Relaxed point defects in ZnAlGaTeSe3 (P1)

Each is one defect in a periodic cell, named by the atoms that it adds and removes. Nearby atoms may have rearranged, and its site needn't be the most stable one. Unless it was free, the lattice is the bulk crystal's, which may come from another functional.

Al in place of one Se atom (Al8Ga7Se20Te7Zn7, charge +3), loosely relaxed in r2SCAN+rVV10:
49
Lattice="8.5528 2.7518 -5.5759 2.7101 -8.5919 -5.5629 -5.5796 -0.1944 -11.1059" pbc="T T T"
Ga 2.793 -6.029 -19.569
Se 1.357 -7.418 -18.177
Se 4.254 -4.667 -17.989
Al 0.269 -5.664 -17.079
Zn 2.865 -3.073 -16.557
Al 5.57 -6.21 -16.549
Te 7.125 -4.736 -15.089
Se 4.189 -1.662 -15.114
Te 1.681 0.88 -15.124
Te 1.503 -4.801 -15.025
Ga 5.615 -3.106 -13.762
Ga -0.028 -3.045 -13.836
Ga -0.56 -8.349 -13.669
Al -2.395 -6.433 -13.68
Se -4.16 -1.766 -12.647
Se 7.162 -1.643 -12.59
Se 1.362 -7.335 -12.473
Se 4.099 -4.539 -12.534
Se 1.396 -1.672 -12.471
Se 4.173 1.131 -12.501
Se -1.469 -4.506 -12.364
Zn 5.603 -5.921 -11.165
Al 8.36 -3.201 -11.232
Zn 5.727 -0.222 -11.157
Al 2.746 -3.147 -11.109
Al -3.027 -3.091 -10.995
Zn 0.031 -0.2 -11.03
Zn 0.108 -5.947 -10.942
Se 6.953 -4.386 -9.72
Se 7.102 1.166 -9.66
Te 4.252 -7.486 -9.578
Se 1.283 -4.312 -9.593
Te 4.337 -1.776 -9.59
Se 1.344 1.25 -9.553
Te -1.689 -1.432 -9.51
Ga 2.711 -5.819 -8.382
Ga 8.434 -0.283 -8.276
Ga 2.782 -0.204 -8.238
Se 1.212 -7.243 -7.09
Se 4.15 -4.345 -7.049
Se 1.271 -1.654 -7.001
Se 6.961 -1.703 -6.982
Se 4.328 1.215 -6.989
Zn 8.182 2.343 -6.022
Zn 2.841 -2.85 -5.591
Al -0.074 -0.264 -5.558
Al 5.585 -0.256 -5.593
Te 1.526 -4.636 -4.087
Se 4.142 -1.459 -4.082

Al in place of one Se atom (Al8Ga7Se20Te7Zn7, charge +5), relaxed in r2SCAN+rVV10:
49
Lattice="8.5528 2.7518 -5.5759 2.7101 -8.5919 -5.5629 -5.5796 -0.1944 -11.1059" pbc="T T T"
Zn 5.668 -6.035 -22.217
Ga 2.786 -5.928 -19.339
Se 1.276 -7.384 -18.088
Se 4.333 -4.502 -18.11
Zn 3.089 -2.931 -16.782
Al -0.201 -6.112 -16.719
Al 5.592 -5.888 -16.694
Se -1.618 -7.226 -15.161
Te 1.369 -4.419 -15.24
Se 4.202 -1.509 -15.14
Te 7.198 -4.725 -14.997
Te 1.628 1.013 -15.03
Al 2.467 -6.415 -14.112
Ga 6.005 -2.652 -14.139
Ga -0.212 -2.933 -13.62
Se -1.608 -4.504 -12.488
Se -4.178 -1.571 -12.542
Se 1.471 -1.567 -12.514
Se 4.16 1.176 -12.467
Se 1.235 -7.428 -12.395
Se 7.142 -1.568 -12.408
Al 8.444 -3.12 -11.073
Al -2.955 -3.012 -11.119
Zn -0.089 -0.205 -11.149
Zn 5.692 -0.09 -11.054
Zn -0.143 -5.741 -11.027
Zn 6.04 -6.168 -10.759
Al 2.275 -2.707 -10.629
Se 6.95 -4.305 -9.593
Se 1.561 1.154 -9.628
Se 7.019 1.36 -9.607
Te 4.191 -7.375 -9.523
Se 1.202 -4.42 -9.512
Te -1.32 -1.769 -9.483
Te 4.372 -1.781 -9.496
Ga -3.054 -0.223 -8.366
Ga 8.436 -0.073 -8.238
Ga 2.686 -5.783 -8.12
Ga 2.934 -0.263 -7.947
Se 4.229 -4.337 -6.962
Se 6.987 -1.571 -6.975
Se 4.463 1.277 -6.953
Se 1.197 -7.261 -6.942
Se 1.311 -1.661 -6.924
Zn 2.833 -2.975 -5.452
Al 5.698 -0.217 -5.477
Al 0.032 -0.304 -5.443
Se 4.141 -1.405 -4.068
Te 1.416 -4.485 -3.919

Al in place of one Se atom (Al8Ga7Se20Te7Zn7, charge -1), relaxed in r2SCAN+rVV10:
49
Lattice="8.5528 2.7518 -5.5759 2.7101 -8.5919 -5.5629 -5.5796 -0.1944 -11.1059" pbc="T T T"
Ga 2.653 -6.047 -19.249
Se 4.241 -4.645 -18.05
Se 1.117 -7.417 -18.005
Al 5.54 -6.068 -16.603
Al -0.24 -6.038 -16.618
Zn 2.856 -3.205 -16.589
Zn 2.914 2.451 -16.567
Te 7.204 -4.649 -15.168
Se 4.236 -1.699 -15.179
Se -1.634 -7.369 -15.138
Te 1.339 -4.691 -15.085
Se 4.103 -7.113 -15
Te 1.471 0.797 -14.944
Ga 5.647 -3.114 -13.793
Ga -0.062 -2.821 -13.811
Se -1.539 -4.451 -12.571
Se 1.306 -7.361 -12.539
Se 4.223 -4.56 -12.501
Se 9.73 -4.563 -12.496
Se -4.251 -1.7 -12.456
Se 7.139 -1.672 -12.519
Al 1.426 -1.343 -12.534
Se 4.171 1.088 -12.456
Zn -0.04 -5.769 -11.173
Al 2.872 -3.01 -11.237
Zn 5.645 -5.93 -11.078
Al -2.9 -3.159 -11.096
Al 8.363 -3.171 -11.091
Zn 5.715 -0.25 -11.059
Zn 0.153 0.064 -11.076
Se 1.36 -4.333 -9.766
Se 7.051 1.271 -9.659
Se 6.939 -4.429 -9.618
Te -1.334 -1.713 -9.603
Te 4.174 -7.48 -9.547
Te 4.38 -1.779 -9.437
Ga 2.595 -5.826 -8.306
Ga 2.787 -0.102 -8.257
Ga -2.911 -0.207 -8.227
Ga 8.389 -0.159 -8.232
Se 1.227 -1.558 -7.057
Se 4.076 -4.434 -6.982
Se 4.351 1.274 -6.971
Se 6.973 -1.62 -6.908
Zn 2.646 -2.96 -5.648
Al 5.491 -0.28 -5.56
Al -0.104 -0.218 -5.579
Se 3.956 -1.493 -4.241
Te 1.376 -4.531 -3.971

Al in place of one Se atom (Al8Ga7Se20Te7Zn7, charge -3), relaxed in r2SCAN+rVV10:
49
Lattice="8.5528 2.7518 -5.5759 2.7101 -8.5919 -5.5629 -5.5796 -0.1944 -11.1059" pbc="T T T"
Ga 2.807 -5.998 -19.369
Se 4.354 -4.641 -18.097
Se 1.326 -7.36 -18.003
Zn 2.946 -3.08 -16.788
Al 5.608 -6.199 -16.717
Al -0.158 -6.032 -16.638
Se -1.506 -7.342 -15.253
Te 7.177 -4.703 -15.29
Se 4.235 -1.675 -15.318
Te 1.462 -4.554 -15.178
Te 1.609 0.954 -15.162
Ga 5.207 -3.512 -13.875
Ga -0.081 -2.991 -13.754
Se 6.811 -1.929 -12.572
Se -1.496 -4.527 -12.539
Se -4.204 -1.717 -12.546
Se 3.922 0.807 -12.549
Se 1.943 -6.719 -12.415
Se 1.329 -1.56 -12.441
Al 3.779 -4.895 -12.339
Al 8.27 -3.17 -11.183
Zn 5.588 -0.29 -11.178
Zn 5.565 -5.894 -11.108
Al 2.528 -3.159 -11.05
Al -2.873 -3.133 -11.1
Zn 0.107 -5.752 -11.049
Zn -0.036 -0.167 -10.927
Se 7.04 1.312 -9.846
Se 6.965 -4.445 -9.63
Se 1.41 1.349 -9.57
Te 4.231 -1.8 -9.523
Te -1.471 -1.722 -9.462
Se 1.105 -4.247 -9.361
Te 4.284 -7.457 -9.294
Ga 8.391 -0.078 -8.376
Ga 2.633 -5.744 -8.248
Ga 2.827 -0.087 -8.222
Ga -2.906 -0.017 -7.664
Se 6.964 -1.585 -7.081
Se 1.178 -7.253 -6.98
Se 4.183 -4.347 -6.96
Se 1.297 -1.442 -6.904
Se 4.382 1.265 -6.949
Zn 2.749 -8.552 -5.583
Zn 2.766 -2.903 -5.562
Al 5.625 -0.228 -5.612
Al 0.015 0.037 -5.49
Te 1.343 -4.522 -4.069
Se 4.144 -1.422 -4.136

Al in place of one Se atom (Al8Ga7Se20Te7Zn7, charge +2, atomic moments summing to 0.4 μB), relaxed in r2SCAN+rVV10:
49
Lattice="8.5528 2.7518 -5.5759 2.7101 -8.5919 -5.5629 -5.5796 -0.1944 -11.1059" pbc="T T T"
Ga 2.69 -6.015 -19.414
Se 4.355 -4.624 -18.113
Se 1.249 -7.382 -18.01
Zn 2.884 -3.122 -16.659
Al 5.571 -6.166 -16.602
Al -0.211 -5.965 -16.614
Se 4.195 -1.688 -15.187
Te 1.525 -4.744 -15.081
Te 7.145 -4.728 -15.11
Te 1.594 0.91 -15.064
Al -2.17 -6.448 -14.047
Ga 0.024 -3.03 -13.865
Ga 5.606 -3.108 -13.792
Ga -0.512 -8.479 -13.643
Se -4.166 -1.734 -12.609
Se 7.148 -1.664 -12.582
Se 1.386 -7.359 -12.501
Se -1.442 -4.545 -12.476
Se 4.103 -4.527 -12.532
Se 1.403 -1.643 -12.464
Se 4.161 1.055 -12.471
Al 8.356 -3.206 -11.21
Zn 5.614 -5.891 -11.142
Al -2.985 -3.14 -11.052
Al 2.74 -3.13 -11.115
Zn 5.734 -0.253 -11.122
Zn 0.106 -5.945 -11.004
Zn 0.003 -0.181 -11.032
Se 6.945 -4.371 -9.691
Se 7.097 1.198 -9.674
Te 4.247 -7.454 -9.56
Se 1.279 -4.326 -9.621
Te 4.326 -1.787 -9.555
Se 1.354 1.289 -9.585
Te -1.627 -1.537 -9.506
Ga 2.734 -5.758 -8.331
Ga 2.779 -0.158 -8.257
Ga 8.427 -0.232 -8.271
Se 4.242 -4.34 -7.056
Se 1.248 -7.234 -7.05
Se 6.96 -1.662 -6.998
Se 1.291 -1.619 -7.009
Se 4.326 1.242 -6.986
Zn 8.214 2.383 -5.901
Zn 2.881 -2.873 -5.656
Al -0.048 -0.245 -5.554
Al 5.576 -0.241 -5.587
Te 1.489 -4.572 -4.116
Se 4.138 -1.46 -4.095

Al in place of one Se atom (Al8Ga7Se20Te7Zn7, charge +4, atomic moments summing to 0.4 μB), loosely relaxed in r2SCAN+rVV10:
49
Lattice="8.5528 2.7518 -5.5759 2.7101 -8.5919 -5.5629 -5.5796 -0.1944 -11.1059" pbc="T T T"
Zn 5.664 -6.038 -22.212
Ga 2.754 -5.95 -19.349
Se 1.256 -7.399 -18.086
Se 4.292 -4.535 -18.094
Al -0.153 -6.099 -16.666
Al 5.561 -5.949 -16.69
Zn 3.005 -3.002 -16.73
Se -1.603 -7.243 -15.164
Te 1.43 -4.514 -15.16
Se 4.193 -1.521 -15.171
Te 1.593 0.993 -15.059
Te 7.159 -4.735 -15.017
Ga 5.963 -2.683 -14.146
Ga -0.151 -2.959 -13.685
Al 2.945 -5.959 -13.575
Se -1.57 -4.493 -12.498
Se -4.198 -1.59 -12.545
Se 1.459 -1.554 -12.517
Se 4.173 1.178 -12.488
Se 1.281 -7.368 -12.431
Se 7.121 -1.592 -12.426
Al 8.427 -3.138 -11.094
Al -2.943 -3.029 -11.136
Zn -0.081 -0.151 -11.101
Zn 5.669 -0.12 -11.066
Zn -0.122 -5.785 -11.045
Zn 5.99 -6.174 -10.837
Al 2.289 -2.749 -10.688
Se 6.924 -4.332 -9.633
Se 1.473 1.219 -9.616
Se 7.002 1.324 -9.608
Te 4.181 -7.397 -9.546
Se 1.203 -4.429 -9.518
Te 4.357 -1.813 -9.521
Te -1.348 -1.743 -9.502
Ga -2.996 -0.163 -8.318
Ga 8.425 -0.102 -8.245
Ga 2.712 -5.777 -8.137
Ga 2.866 -0.223 -8.074
Se 1.21 -7.256 -6.961
Se 6.976 -1.596 -6.985
Se 4.429 1.247 -6.996
Se 4.245 -4.349 -6.939
Se 1.311 -1.619 -6.913
Zn 2.824 -2.969 -5.463
Al -0.045 -0.277 -5.468
Al 5.66 -0.236 -5.512
Se 4.13 -1.411 -4.073
Te 1.405 -4.509 -3.936

Al in place of one Te atom (Al8Ga7Se21Te6Zn7, charge +1), loosely relaxed in r2SCAN+rVV10:
49
Lattice="8.5528 2.7518 -5.5759 2.7101 -8.5919 -5.5629 -5.5796 -0.1944 -11.1059" pbc="T T T"
Ga 2.588 -6.051 -19.424
Se 1.195 -7.559 -18.145
Se 4.119 -4.659 -18.077
Zn 3.158 -2.778 -17.003
Al 5.457 -6.031 -16.636
Al 0.136 -6.17 -16.478
Se -1.616 -7.262 -15.175
Se 4.115 -1.568 -15.19
Se -1.207 -1.861 -15.105
Te 1.536 0.995 -15.112
Te 7.04 -4.708 -15.048
Al 1.636 -5.447 -14.368
Ga 5.469 -3.064 -13.833
Ga 0.3 -3.34 -13.674
Se 3.891 -4.524 -12.62
Se 1.175 -7.208 -12.515
Se 6.982 -1.677 -12.543
Se -4.233 -1.601 -12.507
Se 4.112 1.154 -12.469
Se -1.574 -4.473 -12.415
Se 1.484 -1.573 -12.422
Zn 5.56 -5.888 -11.181
Zn 11.197 -5.802 -11.115
Al 8.333 -3.107 -11.143
Al -2.944 -3.049 -11.081
Zn -0.022 -0.197 -11.093
Zn 5.662 -0.178 -11.089
Al 2.678 -3.071 -11.043
Zn -0.165 -5.727 -10.902
Se 6.851 -4.366 -9.725
Se 6.999 1.393 -9.733
Te 4.224 -7.418 -9.566
Se 1.271 1.341 -9.59
Se 1.334 -4.348 -9.522
Te 4.312 -1.752 -9.498
Te -1.39 -1.727 -9.449
Ga 8.396 -0.018 -8.322
Ga -3.052 -0.143 -8.24
Ga 2.73 -0.134 -8.214
Ga 2.786 -5.761 -8.139
Se 6.93 -1.53 -7.055
Se 1.198 -7.196 -6.982
Se 4.289 1.229 -6.956
Se 1.328 -1.594 -6.898
Se 4.37 -4.445 -6.822
Al -0.05 -0.138 -5.586
Zn 2.926 -2.96 -5.476
Al 5.556 -0.254 -5.507
Te 1.345 -4.47 -3.997

Al in place of one Te atom (Al8Ga7Se21Te6Zn7, charge +3), loosely relaxed in r2SCAN+rVV10:
49
Lattice="8.5528 2.7518 -5.5759 2.7101 -8.5919 -5.5629 -5.5796 -0.1944 -11.1059" pbc="T T T"
Ga 2.657 -5.937 -19.449
Se 1.302 -7.457 -18.082
Se 4.178 -4.589 -18.088
Al -0.471 -6.407 -17.012
Zn 3.15 -2.755 -16.993
Al 5.473 -5.959 -16.638
Se -1.638 -7.228 -15.163
Se -1.148 -1.962 -15.155
Se 4.169 -1.539 -15.222
Se 3.907 -7.162 -15.141
Te 1.541 0.99 -15.059
Te 7.062 -4.721 -15.007
Ga 5.548 -2.986 -13.864
Al 2.261 -5.469 -13.847
Ga 0.32 -3.468 -13.796
Se 1.231 -7.287 -12.465
Se -1.53 -4.544 -12.528
Se 1.472 -1.669 -12.523
Se -4.208 -1.606 -12.519
Se 6.997 -1.627 -12.505
Se 4.122 1.209 -12.475
Se 4.049 -4.453 -12.437
Al -2.882 -3.072 -11.159
Zn 11.164 -5.865 -11.125
Al 8.328 -3.086 -11.128
Zn -0.011 -0.282 -11.1
Zn 5.657 -0.127 -11.085
Zn 5.649 -5.924 -11.03
Zn -0.201 -5.792 -10.954
Al 2.637 -3.024 -10.983
Se 6.841 -4.292 -9.66
Se 6.973 1.385 -9.662
Se 1.212 -4.339 -9.582
Te 4.184 -7.428 -9.526
Te -1.357 -1.766 -9.468
Te 4.22 -1.624 -9.49
Ga 2.596 -5.796 -8.258
Ga -3.004 -0.163 -8.297
Ga 8.391 -0.035 -8.3
Ga 2.682 -0.056 -8.11
Se 6.92 -1.546 -7.055
Se 1.149 -7.237 -6.957
Se 4.197 -4.384 -7.038
Se 1.294 -1.603 -6.907
Se 4.299 1.26 -6.901
Zn 2.853 -2.95 -5.489
Al 5.59 -0.257 -5.504
Al -0.051 -0.217 -5.513
Te 1.348 -4.461 -3.996

Al in place of one Te atom (Al8Ga7Se21Te6Zn7, charge +5), loosely relaxed in r2SCAN+rVV10:
49
Lattice="8.5528 2.7518 -5.5759 2.7101 -8.5919 -5.5629 -5.5796 -0.1944 -11.1059" pbc="T T T"
Ga 2.688 -5.939 -19.461
Se 1.303 -7.431 -18.089
Se 4.183 -4.577 -18.093
Al -0.504 -6.406 -17.045
Zn 3.116 -2.778 -16.979
Al 5.581 -5.901 -16.734
Se -1.653 -7.195 -15.172
Se 4.088 -1.567 -15.172
Te 7.159 -4.679 -15.105
Te 1.581 1 -15.068
Ga 5.648 -2.944 -13.978
Al 3.094 -6.27 -13.478
Ga -0.471 -2.633 -13.484
Se -1.637 -4.469 -12.557
Se 1.43 -1.57 -12.56
Se 1.25 -7.317 -12.465
Se 4.1 -4.406 -12.489
Se -4.246 -1.603 -12.537
Se 7.037 -1.628 -12.546
Se 4.155 1.202 -12.531
Zn 11.152 -5.827 -11.154
Al 8.328 -3.113 -11.155
Zn 5.727 -5.939 -11.054
Al -3.034 -3.058 -11.095
Zn -0.092 -0.241 -11.074
Zn 5.687 -0.131 -11.142
Zn -0.17 -5.657 -11.016
Al 2.554 -3.048 -11.03
Se 6.858 -4.316 -9.666
Se 1.475 1.209 -9.675
Se 6.951 1.348 -9.658
Te 4.178 -7.394 -9.582
Se 1.181 -4.294 -9.573
Te 4.313 -1.769 -9.618
Te -1.376 -1.803 -9.49
Ga -3.03 -0.188 -8.402
Ga 2.588 -5.788 -8.284
Ga 8.361 -0.076 -8.298
Ga 2.884 -0.276 -8.094
Se 4.183 -4.366 -7.064
Se 1.139 -7.242 -7.005
Se 1.256 -1.632 -6.978
Se 6.878 -1.576 -7.039
Se 4.338 1.294 -7.013
Zn 2.731 -3.046 -5.557
Al 5.629 -0.15 -5.557
Al -0.04 -0.297 -5.477
Se 4.08 -1.445 -4.22
Te 1.325 -4.508 -3.983

Al in place of one Te atom (Al8Ga7Se21Te6Zn7, charge -1), relaxed in r2SCAN+rVV10:
49
Lattice="8.5528 2.7518 -5.5759 2.7101 -8.5919 -5.5629 -5.5796 -0.1944 -11.1059" pbc="T T T"
Ga 2.701 -6.013 -19.34
Se 4.289 -4.578 -18.175
Se 1.226 -7.529 -18.149
Al 5.495 -6.013 -16.7
Al -0.04 -6.161 -16.564
Zn 2.941 -3.207 -16.515
Al 1.452 -4.604 -15.26
Se -1.625 -7.382 -15.213
Se 4.203 -1.542 -15.162
Te 7.065 -4.687 -15.083
Te 1.513 0.954 -15.111
Ga 5.532 -3.014 -13.812
Ga 0.122 -3.261 -13.719
Se 1.27 -7.265 -12.547
Se 4.023 -4.463 -12.544
Se -4.192 -1.651 -12.52
Se 7.078 -1.662 -12.508
Se 4.171 1.141 -12.483
Se -1.602 -4.499 -12.438
Se 1.442 -1.601 -12.424
Zn 5.56 -5.845 -11.137
Al -2.92 -3.092 -11.058
Al 2.702 -3.072 -11.064
Al 8.361 -3.132 -11.108
Zn 5.687 -0.193 -11.083
Zn 0.021 -0.146 -11.083
Zn -0.112 -5.825 -11.049
Se 6.908 -4.385 -9.667
Se 7.029 1.317 -9.675
Te 4.18 -7.428 -9.576
Se 1.288 -4.375 -9.613
Se 1.329 1.378 -9.634
Te -1.345 -1.72 -9.495
Te 4.301 -1.74 -9.485
Ga 2.674 -5.796 -8.212
Ga -2.958 -0.144 -8.222
Ga 2.723 -0.085 -8.242
Ga 8.402 -0.121 -8.244
Se 1.172 -7.257 -6.964
Se 4.22 -4.471 -6.921
Se 1.296 -1.561 -6.945
Se 7.013 -1.595 -6.932
Se 4.279 1.25 -6.943
Al -0.122 -0.163 -5.586
Zn 8.495 2.687 -5.57
Zn 2.84 -2.947 -5.545
Al 5.549 -0.277 -5.547
Se 4.224 -1.586 -4.068
Te 1.383 -4.489 -3.998

Al in place of one Te atom (Al8Ga7Se21Te6Zn7, charge -3), loosely relaxed in r2SCAN+rVV10:
49
Lattice="8.5528 2.7518 -5.5759 2.7101 -8.5919 -5.5629 -5.5796 -0.1944 -11.1059" pbc="T T T"
Ga 2.782 -6.007 -19.306
Se 1.157 -7.495 -18.247
Se 4.381 -4.63 -18.121
Al -0.082 -6.092 -16.625
Zn 2.899 -3.23 -16.572
Zn 2.904 2.465 -16.644
Al 5.282 -6.178 -16.432
Al 1.618 -4.82 -15.321
Se -1.623 -7.389 -15.232
Se 4.204 -1.584 -15.173
Se 3.304 -6.723 -15.148
Te 6.993 -4.735 -15.024
Te 1.601 0.908 -15.017
Ga 5.528 -3.02 -13.766
Ga 0.31 -3.387 -13.741
Se 1.164 -7.346 -12.491
Se -1.58 -4.507 -12.457
Se 4.055 -4.453 -12.465
Se -4.177 -1.652 -12.511
Se 7.115 -1.659 -12.521
Se 1.388 -1.585 -12.287
Se 4.092 1.111 -12.337
Zn 5.651 -5.863 -11.112
Al -2.914 -3.127 -11.064
Al 8.388 -3.131 -11.106
Zn -0.198 -5.896 -11.023
Al 2.736 -3.049 -10.978
Zn 5.652 -0.298 -11.04
Zn -0.128 -0.017 -11.032
Se 7.073 1.287 -9.743
Te 4.152 -7.446 -9.63
Se 1.245 -4.425 -9.637
Se 6.988 -4.381 -9.62
Te -1.407 -1.717 -9.472
Te 4.427 -1.91 -9.413
Ga 2.967 0.345 -8.74
Ga 2.627 -5.847 -8.258
Ga 8.433 -0.103 -8.284
Ga -3.074 -0.202 -8.161
Se 1.472 -1.347 -7.107
Se 1.163 -7.298 -6.959
Se 4.136 -4.498 -6.98
Se 7.069 -1.55 -6.946
Se 4.446 1.295 -6.834
Zn 2.818 -2.819 -5.676
Al -0.066 -0.228 -5.694
Al 5.617 -0.263 -5.499
Te 1.433 -4.438 -4.062
Se 4.351 -1.698 -4.094

Al in place of one Te atom (Al8Ga7Se21Te6Zn7, charge +2, atomic moments summing to 0.5 μB), relaxed in r2SCAN+rVV10:
49
Lattice="8.5528 2.7518 -5.5759 2.7101 -8.5919 -5.5629 -5.5796 -0.1944 -11.1059" pbc="T T T"
Ga 2.587 -6.014 -19.43
Se 1.207 -7.486 -18.073
Se 4.122 -4.632 -18.086
Zn 3.132 -2.773 -16.999
Al 5.463 -6 -16.655
Al 0.027 -6.129 -16.49
Se 4.129 -1.553 -15.218
Se -1.609 -7.248 -15.133
Se -1.232 -1.854 -15.132
Te 1.534 1.007 -15.089
Te 7.051 -4.712 -15.047
Al 1.91 -5.542 -14.247
Ga 5.481 -3.044 -13.869
Ga 0.214 -3.337 -13.749
Se 3.887 -4.523 -12.627
Se 1.211 -7.257 -12.492
Se -1.545 -4.52 -12.454
Se 6.966 -1.675 -12.537
Se -4.221 -1.601 -12.506
Se 1.48 -1.639 -12.49
Se 4.111 1.16 -12.473
Zn 5.563 -5.895 -11.168
Zn 11.205 -5.803 -11.112
Al -2.915 -3.056 -11.112
Al 8.326 -3.101 -11.142
Zn -0.017 -0.246 -11.125
Zn 5.664 -0.161 -11.085
Al 2.656 -3.087 -11.035
Zn -0.137 -5.752 -10.909
Se 6.831 -4.347 -9.724
Se 6.99 1.392 -9.705
Se 1.24 1.35 -9.62
Te 4.246 -7.416 -9.54
Se 1.323 -4.362 -9.513
Te -1.364 -1.75 -9.461
Te 4.268 -1.72 -9.517
Ga 8.39 -0.02 -8.305
Ga -3.025 -0.169 -8.247
Ga 2.707 -0.123 -8.184
Ga 2.778 -5.772 -8.134
Se 6.91 -1.532 -7.058
Se 1.201 -7.198 -6.968
Se 4.281 1.241 -6.959
Se 1.298 -1.599 -6.909
Se 4.353 -4.404 -6.824
Zn 2.865 -2.95 -5.487
Al -0.032 -0.164 -5.536
Al 5.569 -0.231 -5.516
Te 1.336 -4.469 -3.992

Al in place of one Te atom (Al8Ga7Se21Te6Zn7, charge +4, atomic moments summing to 0.4 μB), relaxed in r2SCAN+rVV10:
49
Lattice="8.5528 2.7518 -5.5759 2.7101 -8.5919 -5.5629 -5.5796 -0.1944 -11.1059" pbc="T T T"
Ga 2.693 -5.923 -19.46
Se 1.301 -7.432 -18.117
Se 4.204 -4.576 -18.098
Al -0.507 -6.421 -17.056
Zn 3.126 -2.787 -16.974
Al 5.567 -5.94 -16.719
Se -1.665 -7.215 -15.193
Se 4.103 -1.56 -15.181
Te 7.133 -4.664 -15.11
Te 1.568 1.006 -15.085
Ga 5.637 -2.942 -13.937
Ga -0.457 -2.65 -13.492
Al 3.433 -6.611 -13.063
Se -1.639 -4.469 -12.562
Se 1.435 -1.579 -12.577
Se 7.061 -1.593 -12.552
Se 1.171 -7.323 -12.497
Se 4.127 -4.359 -12.484
Se -4.262 -1.604 -12.547
Se 4.148 1.18 -12.533
Zn 11.137 -5.819 -11.17
Al 8.323 -3.09 -11.152
Zn 5.695 -5.891 -11.061
Al -3.031 -3.054 -11.108
Al 2.598 -3.049 -11.052
Zn -0.065 -0.224 -11.089
Zn 5.68 -0.14 -11.119
Zn -0.162 -5.698 -11.047
Se 6.868 -4.299 -9.658
Se 1.435 1.234 -9.727
Se 6.962 1.361 -9.671
Te 4.158 -7.386 -9.572
Se 1.185 -4.296 -9.618
Te 4.292 -1.754 -9.582
Te -1.382 -1.787 -9.519
Ga -3.029 -0.183 -8.379
Ga 2.575 -5.772 -8.294
Ga 8.35 -0.072 -8.317
Ga 2.808 -0.208 -8.147
Se 4.175 -4.369 -7.056
Se 1.123 -7.223 -7.011
Se 1.233 -1.637 -6.994
Se 6.884 -1.57 -7.028
Se 4.319 1.301 -7.006
Zn 2.71 -3.024 -5.573
Al 5.605 -0.143 -5.567
Al -0.081 -0.24 -5.542
Se 4.077 -1.448 -4.22
Te 1.334 -4.501 -3.981

Al in place of one Zn atom (Al8Ga7Se21Te7Zn6, charge +1), loosely relaxed in r2SCAN+rVV10:
49
Lattice="8.5528 2.7518 -5.5759 2.7101 -8.5919 -5.5629 -5.5796 -0.1944 -11.1059" pbc="T T T"
Ga 2.721 -5.952 -19.322
Se 1.266 -7.447 -18.081
Se 4.267 -4.579 -18.063
Al -0.111 -6.046 -16.692
Al 2.951 2.545 -16.659
Al 5.528 -6.064 -16.645
Zn 2.858 -3.131 -16.637
Se -1.562 -7.365 -15.226
Se 4.178 -1.645 -15.179
Te 1.439 -4.706 -15.088
Te 7.108 -4.683 -15.091
Te 1.554 0.986 -15.105
Ga -0.086 -3.056 -13.782
Ga 5.558 -3.072 -13.781
Se 1.321 -7.329 -12.523
Se -1.571 -4.508 -12.511
Se 4.086 -4.524 -12.507
Se -4.244 -1.659 -12.476
Se 1.439 -1.657 -12.511
Se 7.103 -1.666 -12.525
Se 4.163 1.126 -12.513
Zn -0.072 -5.863 -11.088
Zn 5.592 -5.87 -11.1
Al -2.928 -3.159 -11.054
Al 2.717 -3.131 -11.1
Al 8.346 -3.112 -11.075
Zn 0.055 -0.191 -11.077
Zn 5.686 -0.207 -11.104
Se 7.003 1.299 -9.657
Se 1.274 -4.392 -9.635
Se 6.918 -4.381 -9.637
Se 1.372 1.29 -9.623
Te 4.198 -7.449 -9.547
Te -1.347 -1.775 -9.523
Te 4.293 -1.766 -9.536
Ga 2.69 -5.789 -8.269
Ga 8.346 -0.141 -8.273
Ga -2.89 -0.196 -8.179
Ga 2.747 -0.141 -8.234
Se 4.181 -4.387 -6.969
Se 1.278 -1.594 -6.953
Se 6.928 -1.602 -6.96
Se 4.281 1.268 -6.967
Se 1.215 -7.272 -6.925
Al -0.106 -0.209 -5.552
Al 5.534 -0.22 -5.577
Zn 2.785 -2.92 -5.536
Se 4.117 -1.439 -4.076
Te 1.393 -4.49 -3.962
